Relaxed crystal structures

BaGdO3 (R-3c), relaxed in HSE06:
{"group": "R-3c", "cell": {"a": 6.233, "c": 15.016}, "sites": [["Ba", "6a", 0, 0, 0.25], ["Gd", "6b", 0, 0, 0], ["O", "18e", 0.4335, 0, 0.25]]}
